Relaxed structures from a DFT study of these cases:
- tricarbonyl(trimethylenemethane)ruthenium adsorbed on a full inhibitor layer of 3-hexyne (bound by hexyne + H* → C6H11*; 3.0 per nm²) on hydroxylated monoclinic ZrO2(-111), with 4.5 bridging OH per nm²
- the reaction O-H* + Ru(tmm)(CO)3 → O-Ru(CO)3(tmm·H)* (Ru(tmm)(CO)3 = tricarbonyl(trimethylenemethane)ruthenium) at a full inhibitor layer of 3-hexyne (bound by hexyne + H* → C6H11*; 3.0 per nm²) on hydroxylated monoclinic ZrO2(-111), with 4.5 bridging OH per nm²
- the reaction Ru(tmm)(CO)3 → Ru(tmm)(CO)2* + CO (Ru(tmm)(CO)3 = tricarbonyl(trimethylenemethane)ruthenium) at a full inhibitor layer of 3-hexyne (bound by hexyne + H* → C6H11*; 3.0 per nm²) on hydroxylated monoclinic ZrO2(-111), with 4.5 bridging OH per nm²
- tricarbonyl(trimethylenemethane)ruthenium adsorbed on a full inhibitor layer of 3-hexyne (bound by hexyne + H* → C6H11*; 3.0 per nm²), less one molecule per cell, on hydroxylated monoclinic ZrO2(-111), with 4.5 bridging OH per nm²
- the reaction O-H* + Ru(tmm)(CO)3 → O-Ru(CO)3(tmm·H)* (Ru(tmm)(CO)3 = tricarbonyl(trimethylenemethane)ruthenium) at a full inhibitor layer of 3-hexyne (bound by hexyne + H* → C6H11*; 3.0 per nm²), less one molecule per cell, on hydroxylated monoclinic ZrO2(-111), with 4.5 bridging OH per nm²
- the reaction Ru(tmm)(CO)3 → Ru(tmm)(CO)2* + CO (Ru(tmm)(CO)3 = tricarbonyl(trimethylenemethane)ruthenium) at a full inhibitor layer of 3-hexyne (bound by hexyne + H* → C6H11*; 3.0 per nm²), less one molecule per cell, on hydroxylated monoclinic ZrO2(-111), with 4.5 bridging OH per nm²

They can include metastable forms and reference structures, such as a clean host or a free molecule. Learned potentials proposed many of the starting structures, and made any amorphous part.

A slab (C25H48O81RuZr36), relaxed in r2SCAN+rVV10 with the first 45 atoms held:
191
Lattice="11.9703 0 0 -4.9808 11.1149 0 0 0 30" pbc="T T F"
H 0.136 2.003 6.001
H 6.455 5.707 6.001
H 0.808 9.414 6
H 7.439 2.711 6.131
H 1.79 6.416 6.131
H -3.862 10.115 6.135
O -0.314 2.757 6.399
O 6.005 6.461 6.4
O 0.357 10.167 6.4
O 7.946 3.331 6.665
O 2.297 7.037 6.664
O -3.355 10.739 6.665
O 10.665 0.424 7.316
O 5.014 4.129 7.315
O -0.636 7.834 7.316
O 4.149 0.677 7.63
O 8.146 0.699 7.563
Zr 9.684 2.355 7.648
O -1.501 4.382 7.631
O 2.496 4.404 7.561
Zr 4.033 6.059 7.648
O -3.155 8.109 7.562
O 4.819 8.087 7.63
Zr -1.617 9.764 7.648
Zr 3.741 2.632 8.046
Zr -1.91 6.337 8.046
Zr 4.411 10.042 8.046
Zr 6.226 0.108 8.101
Zr 0.575 3.813 8.1
Zr 6.894 7.518 8.101
O 1.751 2.014 8.175
O 8.07 5.719 8.178
O 2.42 9.424 8.178
Zr 0.501 0.4 8.405
Zr 6.821 4.106 8.405
Zr 1.17 7.811 8.405
O 5.89 2.14 8.743
O 0.24 5.845 8.743
O 6.559 9.55 8.743
O -0.659 2.231 9.026
O 5.661 5.936 9.027
O 0.01 9.641 9.027
O 8.57 3.07 9.241
O 2.919 6.775 9.241
O -2.731 10.48 9.241
O 3.791 3.019 9.992
O -1.858 6.707 9.99
O 4.474 10.429 9.98
O 6.674 0.183 10.314
O 1.029 3.89 10.308
O 7.353 7.596 10.309
O 0.25 0.316 10.547
O 6.569 4.026 10.534
O 0.908 7.722 10.543
Zr 6.225 9.435 10.844
Zr 5.546 2.042 10.857
Zr -0.09 5.733 10.856
O 4.911 7.874 11.025
O 4.252 0.475 11.056
O -1.404 4.168 11.056
Zr 6.048 6.036 11.131
Zr -0.258 2.326 11.152
Zr 0.391 9.738 11.171
Zr 8.623 3.539 11.265
Zr 2.959 7.248 11.275
Zr -2.678 10.974 11.27
O 9.754 1.723 11.435
O 4.098 5.452 11.424
O -1.57 9.143 11.401
Zr 8.418 0.154 11.562
Zr 2.776 3.877 11.601
Zr -2.866 7.565 11.581
O 1.811 1.882 11.903
O 8.114 5.558 11.89
O 2.453 9.266 11.889
O 7.296 1.994 12.078
O 1.645 5.691 12.087
O -3.997 9.393 12.095
O 4.587 3.009 12.448
O 5.182 10.276 12.425
O -1.095 6.65 12.452
O 6.152 6.571 13.143
O -0.171 2.85 13.15
O 0.41 10.131 13.199
O -2.304 11.063 13.422
O 8.913 3.634 13.467
O 3.285 7.325 13.482
O 8.092 0.039 13.652
O 2.484 3.785 13.72
O -3.197 7.455 13.698
Zr 7.873 5.473 14.036
Zr 2.176 9.179 14.046
O 0.208 0.203 14.07
Zr 1.533 1.753 14.08
Zr 7.692 2.007 14.338
Zr -3.562 9.503 14.28
Zr 4.58 3.313 14.419
Zr 2.077 5.75 14.417
Zr -1.081 6.986 14.416
O 0.93 7.585 14.419
Zr 5.234 10.729 14.353
O 5.695 1.457 14.505
O 6.622 3.879 14.539
O 0.083 5.171 14.607
Zr -1.256 3.569 14.663
Zr 5.087 7.315 14.663
O 9.8 1.608 14.783
O 6.496 8.947 14.783
Zr -0.642 10.977 14.783
O 4.218 5.378 14.927
O -1.541 8.968 14.912
O 3.321 1.813 15.118
O -2.349 5.425 15.144
O 3.998 9.16 15.073
O 0.356 2.588 15.721
O 6.758 6.355 15.725
O 1.164 10.12 15.722
O -3.114 10.757 16.003
H 1.687 10.838 16.129
H 6.434 5.568 16.179
O 7.602 1.436 16.372
H 0.812 3.086 16.425
O 2.063 5.696 16.446
H 0.311 7.671 16.738
H 9.771 0.034 16.92
H 3.855 0.912 17.018
H 8.238 3.828 17.01
O 5.134 3.369 17.143
H -0.948 6.428 17.089
C -2.449 10.409 17.103
C 8.6 1.777 17.184
H -3.038 8.376 17.153
O 4.42 7.504 17.288
H 6.847 9.738 17.348
C 8.909 3.076 17.424
H 2.455 3.392 17.47
C -0.202 7.108 17.521
C -1.322 11.064 17.494
C 1.561 5.276 17.596
C 9.373 0.624 17.76
C -3.062 9.243 17.825
C 5.377 4.12 17.977
C 4.864 6.765 18.049
C 1.782 4.02 18.057
H -1.738 4.572 18.149
H -0.743 7.826 18.133
H 2.722 10.378 18.057
H -1.067 2.965 18.175
C 7.459 9.529 18.226
H 10.24 0.981 18.316
H 0.551 1.606 18.336
C 9.988 3.529 18.362
C 0.803 6.326 18.364
H 0.313 10.012 18.398
H 5.889 1.288 18.556
O 8.57 6.293 18.597
C 3.557 10.796 18.622
H 7.028 8.666 18.738
H -2.479 8.969 18.703
C -0.466 10.73 18.684
C 7.483 5.987 18.767
H 1.544 7.036 18.759
H -4.57 10.386 18.9
H 4.173 9.963 18.97
H 2.081 1.426 19.16
C 1.102 1.905 19.232
Ru 5.678 5.534 19.231
H 0.31 5.877 19.229
C 5.191 0.851 19.274
C 1.239 3.422 19.323
H 8.137 0.202 19.494
H 4.452 1.616 19.534
H -1.061 10.239 19.46
H 0.271 3.863 19.558
C 9.596 3.386 19.836
H 8.632 3.861 20.017
H 0.588 1.5 20.107
H 9.491 2.332 20.104
H 5.752 0.599 20.177
H 1.869 3.652 20.19
H -1.638 3.835 20.508
H 3.688 4.072 20.598
C 3.981 5.112 20.618
H 3.181 5.839 20.565
H 4.9 7.583 21.05
H 5.959 3.41 21.128
C 6.234 4.458 21.135
C 5.643 6.797 21.084
C 5.21 5.446 21.262
H 6.626 7.084 21.439
H 7.227 4.691 21.498

A slab (C25H48O81RuZr36), relaxed in r2SCAN+rVV10 with the first 45 atoms held:
191
Lattice="11.9703 0 0 -4.9808 11.1149 0 0 0 30" pbc="T T F"
H 0.136 2.003 6.001
H 6.455 5.707 6.001
H 0.808 9.414 6
H 7.439 2.711 6.131
H 1.79 6.416 6.131
H -3.862 10.115 6.135
O -0.314 2.757 6.399
O 6.005 6.461 6.4
O 0.357 10.167 6.4
O 7.946 3.331 6.665
O 2.297 7.037 6.664
O -3.355 10.739 6.665
O 10.665 0.424 7.316
O 5.014 4.129 7.315
O -0.636 7.834 7.316
O 4.149 0.677 7.63
O 8.146 0.699 7.563
Zr 9.684 2.355 7.648
O -1.501 4.382 7.631
O 2.496 4.404 7.561
Zr 4.033 6.059 7.648
O -3.155 8.109 7.562
O 4.819 8.087 7.63
Zr -1.617 9.764 7.648
Zr 3.741 2.632 8.046
Zr -1.91 6.337 8.046
Zr 4.411 10.042 8.046
Zr 6.226 0.108 8.101
Zr 0.575 3.813 8.1
Zr 6.894 7.518 8.101
O 1.751 2.014 8.175
O 8.07 5.719 8.178
O 2.42 9.424 8.178
Zr 0.501 0.4 8.405
Zr 6.821 4.106 8.405
Zr 1.17 7.811 8.405
O 5.89 2.14 8.743
O 0.24 5.845 8.743
O 6.559 9.55 8.743
O -0.659 2.231 9.026
O 5.661 5.936 9.027
O 0.01 9.641 9.027
O 8.57 3.07 9.241
O 2.919 6.775 9.241
O -2.731 10.48 9.241
O 3.791 3.018 9.991
O -1.858 6.708 9.99
O 4.474 10.43 9.981
O 6.674 0.183 10.314
O 1.029 3.889 10.307
O 7.353 7.597 10.309
O 0.251 0.316 10.547
O 6.569 4.026 10.534
O 0.908 7.723 10.543
Zr 6.224 9.436 10.847
Zr 5.546 2.042 10.858
Zr -0.091 5.733 10.856
O 4.91 7.875 11.024
O 4.252 0.474 11.056
O -1.403 4.167 11.055
Zr 6.048 6.036 11.129
Zr -0.257 2.326 11.15
Zr 0.391 9.739 11.171
Zr 8.623 3.538 11.265
Zr 2.958 7.249 11.274
Zr -2.678 10.973 11.271
O 9.755 1.724 11.434
O 4.099 5.452 11.422
O -1.571 9.143 11.401
Zr 8.419 0.155 11.565
Zr 2.777 3.877 11.6
Zr -2.866 7.565 11.583
O 1.81 1.881 11.904
O 8.116 5.558 11.889
O 2.454 9.268 11.887
O 7.296 1.993 12.076
O 1.644 5.69 12.086
O -3.998 9.393 12.099
O 4.585 3.008 12.446
O 5.187 10.282 12.431
O -1.096 6.649 12.453
O 6.157 6.578 13.136
O -0.171 2.849 13.151
O 0.409 10.13 13.2
O -2.306 11.064 13.424
O 8.915 3.634 13.465
O 3.281 7.323 13.475
O 8.095 0.04 13.656
O 2.484 3.785 13.719
O -3.195 7.454 13.701
Zr 7.875 5.471 14.035
Zr 2.174 9.179 14.041
O 0.21 0.204 14.084
Zr 1.534 1.755 14.08
Zr 7.686 2.009 14.341
Zr -3.56 9.503 14.285
Zr 4.578 3.315 14.419
Zr 2.077 5.751 14.415
Zr -1.081 6.983 14.418
O 0.929 7.584 14.421
Zr 5.237 10.731 14.361
O 5.691 1.459 14.502
O 6.618 3.884 14.529
O 0.083 5.171 14.606
Zr -1.253 3.568 14.662
Zr 5.089 7.314 14.654
O 9.795 1.613 14.795
O 6.497 8.95 14.788
Zr -0.643 10.978 14.787
O 4.221 5.381 14.919
O -1.539 8.966 14.912
O 3.318 1.814 15.118
O -2.35 5.417 15.149
O 4 9.15 15.061
O 0.354 2.588 15.725
O 6.752 6.356 15.718
O 1.17 10.121 15.72
O -3.103 10.751 16.015
H 1.686 10.835 16.139
H 6.425 5.567 16.165
O 7.584 1.478 16.372
H 0.81 3.08 16.434
O 2.07 5.682 16.44
H 0.306 7.644 16.746
H 4.24 10.84 16.789
H 3.868 0.924 17.012
O 5.105 3.368 17.099
H -0.935 6.386 17.114
C -2.416 10.403 17.101
C 8.627 1.716 17.174
H -2.965 8.361 17.17
H 8.265 3.767 17.251
O 4.42 7.536 17.328
H 6.885 9.653 17.354
H 10.489 0.716 17.542
H 2.472 3.378 17.465
C -0.194 7.077 17.535
C -1.284 11.065 17.474
C 9.419 0.488 17.553
C 8.937 2.973 17.568
C 1.584 5.265 17.597
C -3.006 9.233 17.833
C 5.372 4.119 17.928
C 1.811 4.01 18.058
C 4.884 6.779 18.059
H -1.428 4.236 18.183
H -0.738 7.79 18.151
C 7.509 9.493 18.234
H 0.354 9.979 18.329
H 5.985 1.254 18.442
H 0.754 1.54 18.397
H 10.814 2.531 18.446
O 8.6 6.216 18.417
C 0.828 6.311 18.372
C 10.051 3.309 18.507
C -0.395 10.721 18.639
C 7.517 5.94 18.651
H -2.417 8.981 18.714
H 1.567 7.029 18.756
H 7.108 8.635 18.778
H -4.54 10.369 18.88
H 2.984 10.732 18.909
C 4.048 10.976 18.894
H 4.61 10.052 19.053
C 5.314 0.829 19.192
Ru 5.724 5.511 19.187
H 0.349 5.86 19.243
H 2.265 1.484 19.273
C 1.256 1.9 19.299
C 1.285 3.425 19.338
H -0.975 10.252 19.44
H 4.604 1.608 19.486
H 0.283 3.801 19.535
H 9.238 0.535 19.725
C 9.625 3.468 19.972
H 5.911 0.568 20.069
H 9.034 4.371 20.11
H 0.741 1.489 20.171
H 1.875 3.736 20.207
H 9.011 2.624 20.289
H -1.481 3.533 20.638
H 3.744 4.054 20.576
C 4.06 5.087 20.612
H 3.273 5.831 20.602
H 6.012 3.333 21.014
C 6.311 4.374 21.044
C 5.77 6.726 21.07
H 5.044 7.529 21.078
C 5.314 5.379 21.228
H 7.319 4.572 21.382
H 6.769 6.982 21.404

A slab (C25H48O81RuZr36), relaxed in r2SCAN+rVV10 with the first 45 atoms held:
191
Lattice="11.9703 0 0 -4.9808 11.1149 0 0 0 30" pbc="T T F"
H 0.136 2.003 6.001
H 6.455 5.707 6.001
H 0.808 9.414 6
H 7.439 2.711 6.131
H 1.79 6.416 6.131
H -3.862 10.115 6.135
O -0.314 2.757 6.399
O 6.005 6.461 6.4
O 0.357 10.167 6.4
O 7.946 3.331 6.665
O 2.297 7.037 6.664
O -3.355 10.739 6.665
O 10.665 0.424 7.316
O 5.014 4.129 7.315
O -0.636 7.834 7.316
O 4.149 0.677 7.63
O 8.146 0.699 7.563
Zr 9.684 2.355 7.648
O -1.501 4.382 7.631
O 2.496 4.404 7.561
Zr 4.033 6.059 7.648
O -3.155 8.109 7.562
O 4.819 8.087 7.63
Zr -1.617 9.764 7.648
Zr 3.741 2.632 8.046
Zr -1.91 6.337 8.046
Zr 4.411 10.042 8.046
Zr 6.226 0.108 8.101
Zr 0.575 3.813 8.1
Zr 6.894 7.518 8.101
O 1.751 2.014 8.175
O 8.07 5.719 8.178
O 2.42 9.424 8.178
Zr 0.501 0.4 8.405
Zr 6.821 4.106 8.405
Zr 1.17 7.811 8.405
O 5.89 2.14 8.743
O 0.24 5.845 8.743
O 6.559 9.55 8.743
O -0.659 2.231 9.026
O 5.661 5.936 9.027
O 0.01 9.641 9.027
O 8.57 3.07 9.241
O 2.919 6.775 9.241
O -2.731 10.48 9.241
O 3.798 3.026 9.985
O -1.845 6.737 9.978
O 4.472 10.443 9.983
O 6.68 0.194 10.308
O 1.034 3.892 10.307
O 7.349 7.601 10.307
O 0.245 0.319 10.543
O 6.563 4.023 10.544
O 0.912 7.727 10.544
Zr 5.559 2.033 10.845
Zr -0.09 5.734 10.842
Zr 6.223 9.442 10.844
O 4.237 0.469 11.004
O -1.406 4.168 11.002
O 4.913 7.874 11.007
Zr -0.268 2.331 11.147
Zr 6.043 6.04 11.166
Zr 0.39 9.748 11.159
Zr 8.621 3.557 11.269
Zr 2.972 7.262 11.263
Zr -2.683 10.984 11.282
O 9.757 1.733 11.448
O 4.102 5.436 11.451
O -1.55 9.146 11.454
Zr 8.419 0.168 11.576
Zr 2.769 3.851 11.586
Zr -2.878 7.571 11.562
O 1.778 1.878 11.911
O 8.114 5.58 11.873
O 2.463 9.29 11.869
O 7.3 1.994 12.09
O 1.66 5.696 12.081
O -4.003 9.404 12.084
O 4.53 2.889 12.437
O -1.138 6.576 12.421
O 5.183 10.287 12.437
O -0.176 2.918 13.156
O 6.155 6.603 13.178
O 0.494 10.331 13.16
O 8.971 3.662 13.441
O 3.352 7.382 13.446
O -2.324 11.061 13.448
O 8.11 0.072 13.694
O 2.465 3.785 13.702
O -3.176 7.476 13.679
Zr 7.89 5.482 14.031
Zr 2.223 9.201 14.015
O 0.218 0.211 14.144
Zr 1.492 1.809 14.126
O 0.896 7.642 14.084
O 6.554 3.919 14.189
Zr 7.738 2.104 14.337
Zr 2.117 5.817 14.288
Zr -3.558 9.499 14.285
Zr 4.58 3.316 14.369
Zr -1.065 7.015 14.35
Zr 5.241 10.721 14.368
Zr -1.212 3.579 14.708
O 0.178 5.254 14.728
Zr -0.598 11.005 14.728
O 5.801 1.527 14.79
O 9.809 1.609 14.814
O 4.163 5.315 14.825
Zr 5.092 7.313 14.756
O 6.481 8.941 14.767
O -1.492 8.993 14.858
O 3.321 1.763 15.091
O -2.285 5.444 15.117
O 4.002 9.166 15.126
O 6.831 6.336 15.698
O 1.118 10.019 15.687
O 0.397 2.671 15.752
O 8.147 2.949 16.238
O 2.305 6.716 16.2
O -3.218 10.475 16.172
H 0.884 9.352 16.34
H 6.817 5.746 16.469
H 10.368 1.206 16.823
H 11.862 0.205 16.893
H 4.61 5.834 16.877
H -3.341 8.201 17.046
H 3.642 0.798 17.135
C -2.337 10.071 17.074
C 2.832 3.514 17.227
O 3.979 3.532 17.228
C 3.055 7.172 17.187
C 0.239 5.221 17.256
H 6.107 1.756 17.36
C 7.623 3.25 17.423
O -0.279 6.23 17.416
C 4.334 6.743 17.396
H 8.163 0.468 17.512
C 11.1 0.731 17.471
H -1.661 8.096 17.542
H 6.189 8.944 17.481
C -1.306 10.873 17.461
H 8.55 5.118 17.572
C -2.567 8.692 17.647
H 2.633 9.211 17.622
Ru 0.962 3.468 17.654
H 1.285 8.103 17.756
C 2.342 8.227 18.007
H 10.58 0.008 18.102
C 6.863 2.119 18.063
C 7.873 4.42 18.064
H 10.062 3.088 18.242
H 4.651 9.317 18.243
H 0.69 10.724 18.161
H 6.215 6.709 18.34
H 1.622 0.683 18.443
C 7.816 0.972 18.417
C -0.262 1.705 18.411
C 5.567 8.737 18.356
C 5.273 7.246 18.454
C -0.319 10.535 18.533
C -0.951 2.901 18.719
C 1.064 1.516 18.847
H -0.356 9.467 18.765
H 8.691 1.342 18.954
H 6.35 2.47 18.959
H 7.331 0.23 19.053
C -2.998 8.705 19.116
H 6.088 9.102 19.243
C 1.454 4.194 19.292
H -3.781 9.444 19.289
H -3.39 7.728 19.405
C 7.435 4.734 19.472
H 4.916 6.994 19.459
C 2.47 8.184 19.527
H 4.433 1.302 19.586
H 6.392 4.438 19.628
H 7.448 5.816 19.616
H -0.839 3.364 19.691
C 4.446 0.233 19.812
H 1.38 1.851 19.829
H -2.167 8.941 19.78
H 2.333 7.171 19.909
H 3.429 8.551 19.885
H 1.696 8.813 19.972
O 1.767 4.646 20.297
H -1.49 11.099 20.279
H 5.239 0.055 20.543
H 8.338 3.029 20.492
H 9.325 4.491 20.514
C 8.301 4.117 20.574
H 7.913 4.37 21.564

A slab (C25H48O81RuZr36), relaxed in r2SCAN+rVV10 with the first 45 atoms held:
191
Lattice="11.9703 0 0 -4.9808 11.1149 0 0 0 30" pbc="T T F"
H 0.136 2.003 6.001
H 6.455 5.707 6.001
H 0.808 9.414 6
H 7.439 2.711 6.131
H 1.79 6.416 6.131
H -3.862 10.115 6.135
O -0.314 2.757 6.399
O 6.005 6.461 6.4
O 0.357 10.167 6.4
O 7.946 3.331 6.665
O 2.297 7.037 6.664
O -3.355 10.739 6.665
O 10.665 0.424 7.316
O 5.014 4.129 7.315
O -0.636 7.834 7.316
O 4.149 0.677 7.63
O 8.146 0.699 7.563
Zr 9.684 2.355 7.648
O -1.501 4.382 7.631
O 2.496 4.404 7.561
Zr 4.033 6.059 7.648
O -3.155 8.109 7.562
O 4.819 8.087 7.63
Zr -1.617 9.764 7.648
Zr 3.741 2.632 8.046
Zr -1.91 6.337 8.046
Zr 4.411 10.042 8.046
Zr 6.226 0.108 8.101
Zr 0.575 3.813 8.1
Zr 6.894 7.518 8.101
O 1.751 2.014 8.175
O 8.07 5.719 8.178
O 2.42 9.424 8.178
Zr 0.501 0.4 8.405
Zr 6.821 4.106 8.405
Zr 1.17 7.811 8.405
O 5.89 2.14 8.743
O 0.24 5.845 8.743
O 6.559 9.55 8.743
O -0.659 2.231 9.026
O 5.661 5.936 9.027
O 0.01 9.641 9.027
O 8.57 3.07 9.241
O 2.919 6.775 9.241
O -2.731 10.48 9.241
O 3.798 3.025 9.985
O -1.845 6.737 9.978
O 4.472 10.442 9.983
O 6.68 0.194 10.308
O 1.034 3.891 10.307
O 7.348 7.601 10.306
O 0.244 0.319 10.543
O 6.563 4.023 10.544
O 0.912 7.726 10.544
Zr 5.559 2.033 10.845
Zr -0.09 5.734 10.842
Zr 6.223 9.442 10.844
O 4.238 0.469 11.005
O -1.406 4.167 11.003
O 4.913 7.873 11.008
Zr -0.268 2.331 11.147
Zr 6.043 6.04 11.167
Zr 0.391 9.748 11.159
Zr 8.621 3.557 11.27
Zr 2.972 7.261 11.263
Zr -2.683 10.983 11.282
O 9.757 1.733 11.448
O 4.102 5.436 11.45
O -1.55 9.145 11.454
Zr 8.42 0.168 11.577
Zr 2.769 3.851 11.586
Zr -2.879 7.571 11.563
O 1.778 1.877 11.91
O 8.114 5.58 11.873
O 2.463 9.289 11.868
O 7.3 1.994 12.089
O 1.66 5.695 12.081
O -4.003 9.403 12.082
O 4.53 2.889 12.437
O -1.138 6.576 12.421
O 5.184 10.288 12.437
O -0.176 2.916 13.156
O 6.155 6.601 13.177
O 0.495 10.331 13.159
O 8.971 3.663 13.441
O 3.352 7.381 13.447
O -2.326 11.061 13.449
O 8.11 0.072 13.693
O 2.464 3.782 13.702
O -3.177 7.475 13.679
Zr 7.89 5.482 14.032
Zr 2.224 9.2 14.014
O 0.219 0.208 14.148
Zr 1.492 1.807 14.124
O 0.897 7.641 14.087
O 6.554 3.919 14.188
Zr 7.738 2.105 14.338
Zr 2.115 5.814 14.289
Zr -3.558 9.497 14.287
Zr 4.58 3.315 14.37
Zr -1.064 7.014 14.35
Zr 5.24 10.72 14.369
Zr -1.211 3.58 14.708
O 0.176 5.253 14.729
Zr -0.596 11.004 14.728
O 5.8 1.528 14.789
O 9.807 1.609 14.812
O 4.163 5.313 14.824
Zr 5.092 7.311 14.756
O 6.479 8.94 14.765
O -1.489 8.994 14.853
O 3.32 1.76 15.091
O -2.286 5.445 15.119
O 4.001 9.166 15.127
O 6.83 6.335 15.698
O 1.122 10.024 15.684
O 0.394 2.665 15.752
O 8.145 2.948 16.239
O 2.299 6.699 16.204
O -3.222 10.455 16.18
H 0.902 9.368 16.352
H 6.818 5.747 16.47
H 10.369 1.194 16.803
H 11.854 0.178 16.882
H 4.603 5.825 16.879
H -3.292 8.164 17.029
H 3.625 0.796 17.14
C -2.328 10.056 17.071
C 2.836 3.494 17.231
O 3.983 3.525 17.228
C 3.049 7.162 17.188
C 0.247 5.194 17.286
H 6.109 1.766 17.375
C 7.631 3.255 17.427
C 4.329 6.734 17.397
H 8.162 0.471 17.524
C 11.091 0.708 17.455
O -0.269 6.203 17.454
H -1.61 8.093 17.527
H 6.16 8.946 17.509
C -1.305 10.87 17.457
H 8.567 5.119 17.561
C -2.53 8.668 17.634
H 2.655 9.204 17.65
Ru 0.966 3.438 17.662
H 1.282 8.118 17.731
C 2.335 8.219 18.006
C 6.869 2.129 18.074
C 7.89 4.426 18.061
H 5.577 11.102 18.077
H 10.066 3.067 18.236
H 0.695 10.74 18.15
H 6.211 6.697 18.334
H 4.638 9.302 18.312
H 1.608 0.638 18.439
C 7.818 0.978 18.428
C -0.269 1.672 18.404
C 5.556 8.719 18.391
C 5.267 7.227 18.461
C -0.31 10.54 18.525
C -0.95 2.871 18.715
C 1.053 1.473 18.844
H -0.336 9.472 18.755
H 8.695 1.345 18.964
H 6.362 2.483 18.971
H 7.33 0.24 19.066
C -2.964 8.662 19.102
C 1.467 4.142 19.307
H 6.095 9.065 19.275
H -3.784 9.359 19.271
H -3.305 7.666 19.392
C 7.472 4.748 19.473
H 4.914 6.952 19.462
C 2.428 8.139 19.527
H 4.429 1.303 19.583
H 7.445 5.832 19.6
H -0.84 3.327 19.691
H 6.447 4.414 19.66
C 4.45 0.234 19.806
H 1.367 1.801 19.829
H -2.147 8.941 19.766
H 2.218 7.129 19.884
H 3.402 8.434 19.912
H 1.687 8.809 19.971
O 1.779 4.575 20.32
H -1.484 11.092 20.272
H 5.245 0.059 20.536
H 8.464 3.097 20.498
H 9.397 4.594 20.464
C 8.39 4.184 20.562
H 8.02 4.443 21.557
